Computed properties of Li2CaCl2Br2 (Cmmm)

Li2CaCl2Br2 was built from Li2MgCl2Br2 (Cmmm; itself a constructed crystal) by replacing Mg by Ca.

r2SCAN: meta-GGA DFT (our DFT code), gave the structure
HSE06: hybrid DFT (our DFT code), relaxed for itself
PBEsol: plane-wave DFT (our DFT code), relaxed for itself

Computing times, on virtual CPUs of a shared AMD EPYC server
Method | k-points | One run
r2SCAN (our DFT code) | 4×4×7 | 29 s on 1 CPU
PBEsol (our DFT code) | 4×4×7 | 16 s on 1 CPU
PBE0 (VASP) | 3×3×4 | not given
HSE06 (our DFT code) | 3×3×4 | 50 s on 1 CPU
One run is the wall time to compute the 7-atom cell from scratch, at fixed geometry with those k-points, plus any analysis of its bands, orbitals and charges, which differs between methods. Semilocal runs correct the energies, forces and stresses of PBE0 (VASP) and HSE06 (our DFT code) for a coarse k-mesh, and a single run's time leaves them out.

A machine-learned potential finds that this structure, once disturbed, distorts and gains at least 27 meV per atom. The formation energy's elemental references include the Br2 molecule. The HSE06 k-mesh is coarse, which can put its gap about 0.05 eV off.

The crystal is orthorhombic (Cmmm). Its primitive cell in POSCAR format:
Li2CaCl2Br2
1.0
3.8137 -5.5683 0
3.8137 5.5683 0
0 0 3.9609
Li Ca Cl Br
2 1 2 2
Direct
0 0.5 0
0.5 0 0
0.5 0.5 0.5
0.7425 0.2575 0.5
0.2575 0.7425 0.5
0.2353 0.2353 0
0.7647 0.7647 0

At 0 K, r2SCAN finds it unstable, with imaginary vibration at the zone centre (down to 97i cm⁻¹), though local-orbital PBEsol+D3(BJ) in the program SIESTA finds no imaginary vibration at the zone centre.

Property | r2SCAN | HSE06 | PBEsol
Band gap (eV) | 5.39 | 6.00 | 4.61
Formation energy (eV/atom) | −2.168 | −2.027 | −1.967
Volume per atom (Å³) | 24.03 | 24.34 | 23.11
Bulk modulus (GPa) | n/a | n/a | 22
Harmonic-mean electron mass (m_e) | 0.775 | 0.419 | 0.637
Harmonic-mean hole mass (m_e) | 0.97 | 0.94 | 0.86

In r2SCAN the gap is direct; the valence edge is mainly Br p; the conduction edge is mainly Ca d.